Relaxed structures from a DFT study of these cases:
- a Ga dangling bond (backed by three N) with added H near the interface of SiO2 on the polar faces of GaN
- a Ga dangling bond (backed by three N) near the interface of SiO2 on the polar faces of GaN

They can include metastable forms and reference structures, such as a clean host or a free molecule. Learned potentials proposed many of the starting structures, and made any amorphous part.

A periodic cell (Ga79H7N75O73Si33, charge -1), relaxed in r2SCAN:
267
Lattice="11.4786 0 0 -0.4415 11.4701 0 0.483 -0.349 25.1699" pbc="T T T"
N 2.306 8.844 0.442
N 8.464 7.233 0.481
N 4.598 11.118 0.617
N 9.376 4.185 0.662
N 6.247 4.882 0.713
N 3.227 5.73 0.728
N 0.114 6.472 0.729
N 5.412 8.006 0.7
N 1.887 0.46 0.837
N 10.712 9.565 0.82
N 7.719 10.367 0.832
N 10.328 1.179 0.872
N 7.193 1.928 0.866
N 4.075 2.722 0.935
N 0.991 3.474 0.859
Ga 8.014 5.452 1.231
Ga 4.078 9.347 1.234
Ga 1.88 7.054 1.282
Ga 10.254 7.738 1.258
Ga 7.198 8.56 1.333
Ga 1.03 10.089 1.322
Ga 6.762 0.133 1.414
Ga 3.714 0.884 1.36
Ga 8.982 2.425 1.401
Ga 11.092 4.734 1.398
Ga 5.01 6.187 1.402
Ga 0.562 1.702 1.502
Ga 5.855 3.181 1.481
Ga 2.745 3.998 1.451
Ga 9.456 10.892 1.492
N 8.073 5.586 3.163
N 10.265 7.785 3.245
N 4.097 9.314 3.23
N 3.665 0.873 3.333
N 9.001 2.378 3.321
N 11.091 4.712 3.347
N 5.013 6.227 3.337
N 1.897 7.037 3.261
N 7.184 8.567 3.282
N 1.024 10.065 3.283
N 6.757 0.159 3.364
N 0.593 1.67 3.421
N 5.776 3.162 3.367
N 2.732 3.98 3.379
N 9.424 10.831 3.414
Ga 0.105 6.502 3.909
Ga 8.508 7.283 3.914
Ga 5.42 8.028 3.925
Ga 2.352 8.809 3.932
Ga 10.746 9.535 3.948
Ga 1.91 0.369 3.97
Ga 10.296 1.157 4.013
Ga 7.207 2.011 4.028
Ga 4.05 2.672 3.99
Ga 0.962 3.482 4.003
Ga 9.24 4.21 4.002
Ga 6.408 4.908 4.014
Ga 3.235 5.762 3.955
Ga 7.628 10.343 3.974
Ga 4.558 11.088 3.962
H 7.638 3.773 4.645
N 1.894 0.378 5.928
N 1.008 3.458 5.941
N 3.219 5.766 5.907
N 0.132 6.527 5.889
N 8.503 7.268 5.894
N 5.42 8.057 5.905
N 2.35 8.829 5.899
N 10.746 9.554 5.908
N 7.637 10.315 5.936
N 4.542 11.088 5.932
N 10.284 1.162 5.971
N 7.167 1.885 5.986
N 4.081 2.691 5.953
N 9.429 4.259 5.986
N 6.263 5.037 5.992
Ga 8.936 2.463 6.54
Ga 1.903 7.04 6.506
Ga 10.264 7.782 6.533
Ga 9.413 10.82 6.544
Ga 6.754 0.115 6.577
Ga 3.654 0.895 6.554
Ga 0.591 1.672 6.565
Ga 5.867 3.222 6.557
Ga 2.76 3.991 6.555
Ga 11.176 4.737 6.556
Ga 8.051 5.492 6.591
Ga 4.964 6.288 6.592
Ga 7.189 8.536 6.565
Ga 4.111 9.314 6.572
Ga 1.014 10.077 6.575
N 1.931 7.043 8.443
N 6.765 0.123 8.546
N 3.645 0.896 8.515
N 0.608 1.663 8.532
N 8.925 2.445 8.48
N 5.846 3.22 8.518
N 2.726 4.006 8.506
N 11.16 4.713 8.509
N 10.263 7.791 8.498
N 7.199 8.548 8.543
N 9.436 10.805 8.503
N 8.036 5.504 8.574
N 4.98 6.277 8.566
N 4.127 9.312 8.557
N 1.018 10.085 8.56
Ga 10.27 1.168 9.02
Ga 0.164 6.521 9.011
Ga 7.167 1.939 9.131
Ga 4.055 2.723 9.067
Ga 9.38 4.215 9.128
Ga 2.338 8.789 9.146
Ga 4.546 11.125 9.13
Ga 1.909 0.39 9.224
Ga 0.988 3.453 9.192
Ga 6.264 4.982 9.236
Ga 3.212 5.768 9.189
Ga 8.512 7.275 9.202
Ga 5.462 8.026 9.214
Ga 10.747 9.537 9.203
Ga 7.676 10.33 9.172
N 10.237 1.177 10.904
N 0.229 6.522 10.88
N 3.987 2.753 10.957
N 7.129 1.948 11.09
N 9.36 4.198 11.077
N 3.224 5.759 11.118
N 2.376 8.793 11.101
N 7.744 10.358 11.127
N 4.536 11.145 11.121
N 0.907 3.424 11.224
N 8.512 7.263 11.19
N 5.488 8.047 11.245
N 1.93 0.399 11.293
N 6.217 4.95 11.263
N 10.793 9.482 11.253
Ga 4.13 9.335 11.487
Ga 11.109 4.836 11.603
Ga 6.802 0.152 11.704
Ga 3.747 1.04 11.74
Ga 0.44 1.571 11.702
Ga 8.925 2.409 11.671
Ga 5.723 3.113 11.722
Ga 10.351 7.594 11.67
Ga 9.541 10.9 11.683
Ga 2.722 3.993 11.805
Ga 8.02 5.44 11.77
Ga 1.895 6.995 11.799
Ga 7.275 8.611 11.896
Ga 1.096 10.028 11.918
Ga 4.917 6.26 11.962
O 10.642 6.024 13.068
O 10.957 0.308 13.201
O 4.884 2.034 13.214
H 2.738 3.933 13.331
H 1.684 6.933 13.308
O 8.944 1.987 13.441
O 6.653 -0.162 13.451
O 8.184 5.296 13.566
O 7.411 8.933 13.694
O 1.464 9.762 13.669
O 4.804 6.363 13.795
Si 9.607 5.569 14.244
Si 9.826 0.919 14.26
Si 7.077 10.354 14.409
Si 4.963 2.417 14.812
O 8.497 11.119 14.771
O 6.061 3.631 14.875
O 3.175 8.079 14.915
Si 2.389 9.493 14.943
O 10.132 4.244 14.984
O 3.547 10.646 14.956
Si 3.937 6.667 15.121
O 3.514 2.906 15.341
O 2.818 5.485 15.333
O 9.626 6.825 15.272
O 10.586 1.671 15.477
O 0.982 3.498 15.687
O 6.101 10.231 15.715
O 5.436 1.196 15.751
Si 10.894 3.197 15.942
Si 2.495 4.017 15.932
O 7.37 5.84 16.032
Si 4.739 11.075 15.976
Si 6.781 4.311 16.161
O 1.541 9.562 16.306
Si 8.521 6.943 16.432
O 4.79 6.781 16.539
O 7.909 3.292 16.703
O 8.187 8.521 16.651
O 10.501 9.873 16.847
O 5.627 4.436 17.301
O 10.355 3.34 17.483
O 2.629 4.097 17.519
Si 0.493 9.585 17.506
Si 9.021 9.653 17.479
O 4.228 10.789 17.483
O 8.107 10.976 17.673
Si 5.273 5.928 17.854
O 9.119 6.467 17.859
Si 8.821 3.199 18.05
O 0.514 8.155 18.291
O 0.912 10.783 18.532
O 6.604 6.428 18.683
O 8.564 1.816 18.828
Si 2.749 4.856 18.921
O 4.065 5.81 18.916
Si 4.868 -0.187 19.014
Si 8.003 0.312 18.988
O 9.374 9.198 19
O 6.412 0.267 19.134
O 8.358 4.362 19.089
Si 8.139 5.972 19.057
O 1.458 5.794 19.192
O 3.982 1.153 19.254
Si 0.988 7.293 19.585
O 2.904 3.65 19.963
O 4.016 10.044 20
Si 1.193 -0.146 20.061
O 2.267 8.044 20.221
O 1.645 1.394 20.274
Si 3.127 2.087 20.281
O 8.141 11.071 20.33
O 8.601 6.629 20.447
Si 9.43 10.104 20.353
O 10.688 11.11 20.468
O 11.232 7.125 20.638
Si 2.867 9.366 20.942
O 1.673 10.454 21.056
Si 9.774 7.362 21.295
O 9.495 8.951 21.463
O 3.973 2.163 21.647
O 5.362 0.007 22.324
O 3.246 8.906 22.455
Si 4.847 1.449 22.788
O 9.655 6.76 22.812
O 5.709 8.953 23.43
O 6.057 2.225 23.537
O 4.919 4.459 23.492
O 11.056 4.602 23.499
O 1.138 7.623 23.507
O 9.816 2.223 23.574
O 8.363 4.382 23.584
O 2.332 5.02 23.575
O 6.978 6.568 23.648
O 1.141 1.166 23.691
O 7.787 -0.241 23.781
O 4.276 6.896 23.807
Si 2.305 8.678 23.785
O 8.305 8.657 23.791
O 9.911 10.649 23.793
Ga 5.603 10.696 23.801
O 3.71 1.007 23.926
Ga 0.767 5.877 23.947
Si 8.527 7.079 23.931
O 1.658 10.179 23.865
Si 9.797 3.761 24.015
Ga 6.607 3.992 23.952
Ga 10.877 0.883 24.083
Si 3.783 5.365 24.104
Si 5.733 7.548 24.104
Si 2.322 0.26 24.249
Si 8.445 10.182 24.233
H 7.644 1.525 25.011
H 1.482 3.083 25.005
H 11.142 9.336 24.974
H 4.587 2.391 25.089

A periodic cell (Ga79H7N75O73Si33, charge -1), relaxed in r2SCAN:
267
Lattice="11.4786 0 0 -0.4415 11.4701 0 0.483 -0.349 25.1699" pbc="T T T"
N 2.304 8.852 0.439
N 8.458 7.201 0.516
N 4.594 11.129 0.599
N 9.366 4.19 0.7
N 6.244 4.889 0.713
N 3.22 5.74 0.679
N 0.124 6.483 0.724
N 5.416 8.043 0.654
N 1.896 0.47 0.849
N 0.979 3.467 0.81
N 10.714 9.565 0.834
N 7.727 10.361 0.837
N 10.317 1.187 0.906
N 7.217 1.914 0.855
N 4.106 2.732 0.933
Ga 4.074 9.362 1.221
Ga 7.994 5.431 1.298
Ga 4.997 6.224 1.335
Ga 1.892 7.055 1.292
Ga 10.256 7.734 1.269
Ga 7.199 8.555 1.326
Ga 1.035 10.095 1.332
Ga 6.762 0.118 1.388
Ga 3.724 0.907 1.383
Ga 8.978 2.433 1.441
Ga 2.738 3.997 1.389
Ga 11.11 4.741 1.368
Ga 0.566 1.708 1.506
Ga 5.892 3.174 1.475
Ga 9.457 10.89 1.501
N 4.999 6.343 3.236
N 4.087 9.349 3.218
N 6.762 0.1 3.345
N 2.672 3.961 3.29
N 11.113 4.727 3.323
N 8.009 5.483 3.277
N 1.92 7.026 3.266
N 10.249 7.768 3.254
N 7.203 8.543 3.277
N 1.029 10.073 3.29
N 3.689 0.938 3.352
N 0.577 1.664 3.423
N 8.972 2.428 3.391
N 5.939 3.121 3.357
N 9.422 10.84 3.423
Ga 0.137 6.516 3.905
Ga 8.492 7.238 3.937
Ga 5.415 8.076 3.902
Ga 2.355 8.799 3.929
Ga 10.748 9.534 3.949
Ga 1.934 0.392 3.968
Ga 10.295 1.162 4.03
Ga 7.212 1.879 3.995
Ga 4.116 2.814 4.027
Ga 0.97 3.472 3.982
Ga 9.341 4.246 3.966
Ga 6.183 4.957 4.01
Ga 3.301 5.683 3.979
Ga 7.643 10.307 3.974
Ga 4.537 11.11 3.961
H 4.538 4.487 4.624
N 1.891 0.377 5.928
N 7.175 1.911 5.944
N 1.002 3.461 5.926
N 9.38 4.239 5.925
N 3.19 5.796 5.949
N 0.117 6.523 5.886
N 8.508 7.278 5.908
N 5.425 8.041 5.891
N 2.346 8.835 5.9
N 10.746 9.555 5.907
N 7.636 10.317 5.935
N 4.548 11.078 5.933
N 10.287 1.159 5.981
N 4.07 2.651 6.006
N 6.349 5.008 5.984
Ga 8.937 2.45 6.538
Ga 11.155 4.728 6.528
Ga 1.887 7.053 6.52
Ga 10.266 7.789 6.536
Ga 9.414 10.815 6.548
Ga 6.754 0.127 6.566
Ga 3.65 0.873 6.568
Ga 0.599 1.674 6.564
Ga 5.854 3.219 6.557
Ga 2.762 3.996 6.555
Ga 8.075 5.51 6.608
Ga 4.98 6.255 6.568
Ga 7.183 8.537 6.567
Ga 4.114 9.299 6.567
Ga 1.014 10.081 6.572
N 6.766 0.129 8.533
N 3.642 0.882 8.531
N 0.607 1.662 8.531
N 8.923 2.446 8.474
N 5.849 3.217 8.518
N 2.719 4.003 8.509
N 11.144 4.708 8.483
N 4.99 6.265 8.548
N 1.92 7.049 8.457
N 10.261 7.792 8.5
N 7.198 8.548 8.544
N 9.434 10.804 8.505
N 8.046 5.504 8.584
N 4.128 9.304 8.556
N 1.014 10.086 8.56
Ga 10.27 1.166 9.018
Ga 0.156 6.515 9.008
Ga 7.166 1.939 9.135
Ga 4.051 2.717 9.059
Ga 9.379 4.21 9.138
Ga 2.334 8.793 9.15
Ga 4.549 11.118 9.129
Ga 1.906 0.387 9.229
Ga 0.981 3.455 9.184
Ga 6.269 4.977 9.236
Ga 3.213 5.768 9.176
Ga 8.513 7.279 9.207
Ga 5.461 8.016 9.208
Ga 10.748 9.536 9.207
Ga 7.673 10.331 9.17
N 10.235 1.175 10.903
N 0.223 6.513 10.878
N 3.988 2.75 10.952
N 7.129 1.945 11.091
N 9.36 4.194 11.084
N 3.227 5.759 11.108
N 2.374 8.794 11.105
N 7.741 10.358 11.125
N 4.538 11.14 11.121
N 0.904 3.424 11.218
N 8.512 7.263 11.194
N 5.488 8.042 11.24
N 1.927 0.397 11.299
N 6.218 4.948 11.262
N 10.793 9.479 11.256
Ga 4.131 9.331 11.485
Ga 11.108 4.833 11.612
Ga 6.8 0.15 11.707
Ga 3.747 1.037 11.734
Ga 0.439 1.571 11.698
Ga 8.923 2.405 11.676
Ga 5.721 3.111 11.721
Ga 10.351 7.591 11.672
Ga 9.539 10.897 11.683
Ga 2.723 3.992 11.794
Ga 8.018 5.439 11.773
Ga 1.895 6.991 11.79
Ga 7.272 8.61 11.896
Ga 1.095 10.026 11.925
Ga 4.915 6.258 11.96
O 10.642 6.023 13.073
O 10.949 0.302 13.201
O 4.884 2.038 13.214
H 2.734 3.934 13.321
H 1.686 6.929 13.301
O 8.94 1.983 13.444
O 6.652 -0.16 13.454
O 8.182 5.299 13.569
O 7.405 8.935 13.694
O 1.457 9.758 13.677
O 4.801 6.369 13.793
Si 9.605 5.569 14.249
Si 9.822 0.915 14.263
Si 7.072 10.353 14.412
Si 4.96 2.418 14.812
O 8.492 11.117 14.778
O 6.06 3.631 14.88
O 3.17 8.078 14.924
Si 2.383 9.492 14.95
O 10.127 4.241 14.987
O 3.54 10.645 14.962
Si 3.934 6.667 15.122
O 3.511 2.907 15.34
O 2.816 5.484 15.327
O 9.625 6.822 15.279
O 10.585 1.668 15.477
O 0.978 3.498 15.686
O 6.095 10.229 15.717
O 5.432 1.195 15.751
Si 10.891 3.194 15.943
Si 2.492 4.018 15.93
O 7.372 5.833 16.04
Si 4.734 11.075 15.98
Si 6.78 4.305 16.169
O 1.534 9.564 16.313
Si 8.521 6.939 16.441
O 4.79 6.774 16.54
O 7.905 3.284 16.71
O 8.183 8.516 16.658
O 10.494 9.872 16.858
O 5.627 4.431 17.309
O 10.353 3.336 17.485
O 2.624 4.105 17.517
Si 0.487 9.592 17.514
Si 9.013 9.648 17.489
O 4.226 10.793 17.489
O 8.097 10.97 17.682
Si 5.272 5.925 17.858
O 9.12 6.466 17.869
Si 8.82 3.194 18.055
O 0.513 8.167 18.306
O 0.903 10.796 18.534
O 6.604 6.424 18.689
O 8.567 1.812 18.835
Si 2.743 4.861 18.92
O 4.063 5.811 18.919
Si 4.862 -0.181 19.019
Si 7.997 0.31 18.996
O 9.364 9.191 19.01
O 6.406 0.276 19.142
O 8.358 4.359 19.094
Si 8.139 5.968 19.065
O 1.455 5.802 19.193
O 3.971 1.156 19.258
Si 0.988 7.298 19.596
O 2.89 3.652 19.96
O 4.011 10.05 20.005
Si 1.183 -0.142 20.066
O 2.268 8.043 20.238
O 1.636 1.397 20.285
Si 3.118 2.093 20.284
O 8.132 11.066 20.339
Si 9.421 10.098 20.362
O 8.602 6.621 20.458
O 10.678 11.105 20.473
O 11.23 7.128 20.648
Si 2.863 9.373 20.95
O 1.663 10.454 21.057
Si 9.773 7.358 21.308
O 9.483 8.946 21.476
O 3.97 2.18 21.646
O 5.361 0.03 22.321
O 3.242 8.93 22.468
Si 4.841 1.468 22.792
O 9.668 6.747 22.824
O 5.749 8.965 23.356
O 6.053 2.244 23.541
O 4.928 4.486 23.461
O 11.067 4.592 23.547
O 2.336 5.059 23.513
O 1.124 7.647 23.507
O 9.796 2.228 23.61
O 8.371 4.408 23.601
O 6.982 6.566 23.638
O 1.126 1.175 23.717
O 7.8 -0.26 23.777
O 4.286 6.923 23.776
O 8.338 8.629 23.828
Si 2.294 8.696 23.792
O 9.921 10.649 23.811
Ga 5.607 10.696 23.78
O 3.7 1.029 23.924
Ga 6.606 4.013 23.95
Ga 0.774 5.895 23.941
Si 8.535 7.041 23.949
O 1.649 10.196 23.874
Si 9.792 3.768 24.048
Ga 10.863 0.889 24.111
Si 3.783 5.392 24.06
Si 5.746 7.574 24.062
Si 8.457 10.165 24.239
Si 2.32 0.275 24.261
H 7.704 1.509 25
H 1.435 3.048 24.958
H 11.145 9.333 24.987
H 4.659 2.386 25.089

A periodic cell (Ga79H7N75O73Si33, net moment 1 μB), relaxed in r2SCAN:
267
Lattice="11.4786 0 0 -0.4415 11.4701 0 0.483 -0.349 25.1699" pbc="T T T"
N 2.301 8.858 0.414
N 8.457 7.213 0.491
N 4.591 11.121 0.584
N 9.38 4.19 0.686
N 6.244 4.889 0.727
N 3.22 5.742 0.697
N 0.117 6.496 0.686
N 5.409 8.019 0.668
N 1.889 0.47 0.828
N 1.017 3.47 0.819
N 10.708 9.57 0.805
N 7.719 10.363 0.826
N 10.316 1.19 0.882
N 7.19 1.932 0.877
N 4.113 2.73 0.949
Ga 8.007 5.447 1.233
Ga 1.879 7.074 1.24
Ga 10.25 7.744 1.232
Ga 4.069 9.356 1.198
Ga 3.717 0.891 1.332
Ga 11.138 4.75 1.305
Ga 7.194 8.558 1.308
Ga 1.027 10.098 1.297
Ga 6.753 0.119 1.366
Ga 8.974 2.425 1.398
Ga 2.767 4.003 1.416
Ga 4.993 6.213 1.352
Ga 0.564 1.708 1.478
Ga 5.879 3.196 1.512
Ga 9.453 10.893 1.475
N 8.06 5.505 3.233
N 1.896 7.053 3.226
N 10.245 7.781 3.225
N 4.087 9.323 3.198
N 6.749 0.127 3.326
N 3.676 0.898 3.312
N 11.178 4.735 3.276
N 4.983 6.262 3.295
N 7.185 8.541 3.261
N 1.017 10.076 3.259
N 0.581 1.68 3.399
N 8.955 2.439 3.361
N 5.871 3.2 3.428
N 2.768 3.981 3.35
N 9.414 10.848 3.398
Ga 9.417 4.252 3.809
Ga 3.21 5.776 3.932
Ga 0.121 6.539 3.875
Ga 8.501 7.273 3.922
Ga 5.407 8.058 3.91
Ga 2.344 8.823 3.913
Ga 10.742 9.546 3.932
Ga 4.538 11.084 3.945
Ga 1.912 0.378 3.952
Ga 10.29 1.167 4.005
Ga 7.187 1.898 3.993
Ga 4.084 2.681 3.991
Ga 1.008 3.47 3.972
Ga 6.308 5.011 3.965
Ga 7.631 10.32 3.958
H 8.274 3.977 5.554
N 1.892 0.378 5.902
N 7.174 1.92 5.935
N 4.069 2.694 5.939
N 0.964 3.455 5.905
N 9.235 4.204 5.852
N 6.312 5.01 5.922
N 3.211 5.757 5.875
N 0.094 6.508 5.851
N 8.495 7.308 5.888
N 5.415 8.048 5.874
N 2.336 8.821 5.867
N 10.749 9.549 5.882
N 7.627 10.334 5.91
N 4.535 11.088 5.899
N 10.298 1.133 5.951
Ga 11.201 4.751 6.545
Ga 1.899 7.041 6.503
Ga 10.262 7.801 6.544
Ga 9.413 10.79 6.55
Ga 6.731 0.121 6.571
Ga 3.647 0.885 6.56
Ga 0.597 1.653 6.573
Ga 8.946 2.313 6.602
Ga 5.842 3.218 6.571
Ga 2.743 3.99 6.555
Ga 4.958 6.28 6.575
Ga 7.159 8.574 6.577
Ga 4.098 9.308 6.568
Ga 1.015 10.077 6.579
Ga 7.979 5.647 6.683
N 11.105 4.705 8.447
N 1.912 7.038 8.417
N 6.75 0.131 8.512
N 3.635 0.889 8.498
N 0.594 1.658 8.517
N 8.913 2.436 8.486
N 5.832 3.227 8.504
N 2.696 3.999 8.486
N 4.972 6.27 8.524
N 10.247 7.793 8.486
N 7.179 8.554 8.527
N 4.116 9.304 8.509
N 1.011 10.082 8.541
N 9.428 10.799 8.49
N 8.015 5.518 8.588
Ga 10.269 1.148 9.046
Ga 0.148 6.525 9.007
Ga 4.032 2.712 9.072
Ga 9.349 4.211 9.147
Ga 1.905 0.38 9.238
Ga 7.136 1.931 9.153
Ga 0.961 3.443 9.197
Ga 3.198 5.768 9.18
Ga 8.495 7.306 9.236
Ga 2.351 8.794 9.175
Ga 10.75 9.537 9.222
Ga 7.659 10.336 9.173
Ga 4.528 11.092 9.163
Ga 6.227 4.985 9.27
Ga 5.426 8.04 9.25
N 10.222 1.169 10.909
N 3.97 2.751 10.949
N 0.21 6.502 10.862
N 7.119 1.954 11.085
N 9.344 4.198 11.071
N 3.216 5.752 11.095
N 2.375 8.786 11.079
N 7.729 10.36 11.11
N 4.532 11.137 11.094
N 0.883 3.417 11.203
N 8.508 7.266 11.193
N 5.481 8.034 11.205
N 10.783 9.479 11.249
N 1.918 0.393 11.279
N 6.202 4.945 11.263
Ga 11.096 4.833 11.615
Ga 6.766 0.143 11.689
Ga 3.754 1.017 11.722
Ga 0.426 1.549 11.726
Ga 8.908 2.405 11.681
Ga 5.704 3.109 11.74
Ga 10.348 7.589 11.682
Ga 9.523 10.888 11.698
Ga 2.708 3.995 11.795
Ga 8.002 5.446 11.777
Ga 1.897 7.014 11.775
Ga 7.231 8.611 11.883
Ga 4.114 9.334 11.879
Ga 1.117 10.003 11.914
Ga 4.904 6.293 11.955
O 10.629 6.031 13.063
O 10.961 0.33 13.197
O 4.878 2.059 13.209
H 2.688 3.93 13.319
H 1.669 6.903 13.281
O 8.967 2.022 13.45
O 6.708 -0.07 13.452
O 8.179 5.297 13.565
O 7.413 8.976 13.667
O 1.409 9.757 13.683
O 4.778 6.375 13.787
Si 9.831 0.938 14.27
Si 9.599 5.579 14.251
Si 7.079 10.39 14.396
Si 4.959 2.429 14.811
O 8.511 11.132 14.777
O 6.06 3.642 14.879
Si 2.367 9.502 14.941
O 10.132 4.26 14.991
O 3.129 8.076 14.959
O 3.513 10.665 14.977
Si 3.92 6.679 15.123
O 3.508 2.915 15.334
O 2.812 5.487 15.334
O 9.614 6.842 15.268
O 10.59 1.685 15.487
O 5.428 1.206 15.746
O 0.979 3.509 15.692
O 6.089 10.248 15.688
Si 2.493 4.023 15.934
Si 10.893 3.212 15.951
O 7.373 5.839 16.037
Si 4.727 11.085 15.968
Si 6.779 4.312 16.169
O 1.519 9.594 16.308
Si 8.516 6.951 16.437
O 4.791 6.781 16.533
O 7.905 3.291 16.712
O 8.174 8.526 16.66
O 10.48 9.893 16.86
O 5.628 4.439 17.311
O 10.354 3.356 17.491
O 2.631 4.097 17.523
Si 0.477 9.61 17.505
Si 9.001 9.661 17.488
O 4.246 10.807 17.489
O 8.079 10.977 17.69
Si 5.27 5.936 17.851
O 9.119 6.477 17.864
Si 8.82 3.206 18.056
O 0.505 8.182 18.299
O 0.892 10.808 18.539
O 6.6 6.437 18.686
O 8.577 1.824 18.841
Si 2.745 4.87 18.915
O 4.062 5.822 18.917
Si 4.87 -0.163 19.014
Si 7.996 0.327 19.002
O 9.361 9.204 19.011
O 8.353 4.369 19.096
Si 8.134 5.978 19.055
O 6.406 0.305 19.167
O 1.455 5.811 19.185
O 3.968 1.167 19.265
Si 0.987 7.309 19.577
O 2.89 3.671 19.972
O 4.02 10.062 20
Si 1.182 -0.129 20.067
O 2.264 8.054 20.231
O 1.632 1.411 20.296
Si 3.113 2.108 20.28
O 8.135 11.083 20.347
Si 9.421 10.111 20.36
O 8.597 6.629 20.454
O 10.683 11.111 20.498
O 11.235 7.137 20.644
Si 2.865 9.386 20.925
O 1.674 10.473 21.058
Si 9.773 7.37 21.283
O 9.48 8.954 21.476
O 3.961 2.194 21.655
O 5.355 0.037 22.312
O 3.251 8.94 22.452
Si 4.837 1.475 22.783
O 9.672 6.754 22.811
O 5.737 8.958 23.386
O 4.919 4.465 23.488
O 11.069 4.582 23.529
O 2.326 5.045 23.54
O 1.122 7.655 23.48
O 6.053 2.235 23.556
O 9.778 2.223 23.607
O 8.367 4.413 23.619
O 6.977 6.559 23.635
O 1.126 1.194 23.709
O 7.79 -0.244 23.788
O 4.28 6.909 23.779
O 8.317 8.636 23.816
Si 2.291 8.707 23.754
O 9.915 10.647 23.806
Ga 5.603 10.698 23.756
O 3.706 1.03 23.933
Ga 6.604 4.001 23.943
Ga 0.761 5.908 23.888
Si 8.532 7.051 23.919
O 1.635 10.201 23.858
Si 9.794 3.764 24.025
Ga 10.863 0.887 24.073
Si 3.777 5.382 24.067
Si 5.739 7.558 24.064
Si 2.316 0.28 24.235
Si 8.447 10.17 24.224
H 7.634 1.551 25.02
H 1.518 3.058 24.965
H 11.136 9.342 24.958
H 4.68 2.405 25.104
